Relaxed crystal structures

CaLa2SnN (P4/mmm), relaxed in r2SCAN+rVV10:
{"group": "P4/mmm", "cell": {"a": 5.077, "c": 4.921}, "sites": [["Ca", "1a", 0, 0, 0], ["La", "2e", 0, 0.5, 0.5], ["Sn", "1c", 0.5, 0.5, 0], ["N", "1b", 0, 0, 0.5]]}

Ca2LaSnN (P4/mmm), relaxed in r2SCAN+rVV10:
{"group": "P4/mmm", "cell": {"a": 4.902, "c": 5.044}, "sites": [["Ca", "2e", 0, 0.5, 0.5], ["La", "1a", 0, 0, 0], ["Sn", "1c", 0.5, 0.5, 0], ["N", "1b", 0, 0, 0.5]]}

Sr4SnN4 (P-1), relaxed in r2SCAN+rVV10:
{"group": "P-1", "cell": {"a": 6.388, "b": 6.477, "c": 9.473, "alpha": 71.52, "beta": 79.32, "gamma": 68.05}, "sites": [["Sr", "2i", 0.2238, 0.4293, 0.3279], ["Sr", "2i", 0.2271, 0.9581, 0.1115], ["Sr", "2i", 0.2623, 0.773, 0.5228], ["Sr", "2i", 0.2738, 0.5091, 0.932], ["Sn", "2i", 0.2844, 0.1509, 0.7441], ["N", "2i", 0.021, 0.2979, 0.8935], ["N", "2i", 0.0971, 0.1718, 0.5768], ["N", "2i", 0.4848, 0.368, 0.6931], ["N", "2i", 0.4935, 0.8204, 0.8626]]}

Y4SnN3 (P63/mmc), relaxed in r2SCAN+rVV10:
{"group": "P6_3/mmc", "cell": {"a": 3.494, "c": 26.479}, "sites": [["Y", "4e", 0, 0, 0.1546], ["Y", "4f", "1/3", "2/3", 0.0514], ["Sn", "2c", "1/3", "2/3", 0.25], ["N", "2a", 0, 0, 0], ["N", "4f", "1/3", "2/3", 0.6085]]}

Ca2GaSnN (P21/m), relaxed in r2SCAN+rVV10:
{"group": "P2_1/m", "cell": {"a": 6.818, "b": 4.071, "c": 8.388, "beta": 108.68}, "sites": [["Ca", "2e", 0.1878, 0.25, 0.4677], ["Ca", "2e", 0.1904, 0.25, 0.8639], ["Ga", "2e", 0.5458, 0.25, 0.2639], ["Sn", "2e", 0.6946, 0.25, 0.8038], ["N", "2e", 0.8353, 0.25, 0.3352]]}

LiCaSnN (I4mm), relaxed in r2SCAN+rVV10:
{"group": "I4mm", "cell": {"a": 3.545, "c": 10.965}, "sites": [["Li", "2a", 0, 0, 0], ["Ca", "2a", 0, 0, 0.3292], ["Sn", "2a", 0, 0, 0.635], ["N", "2a", 0, 0, 0.8253]]}
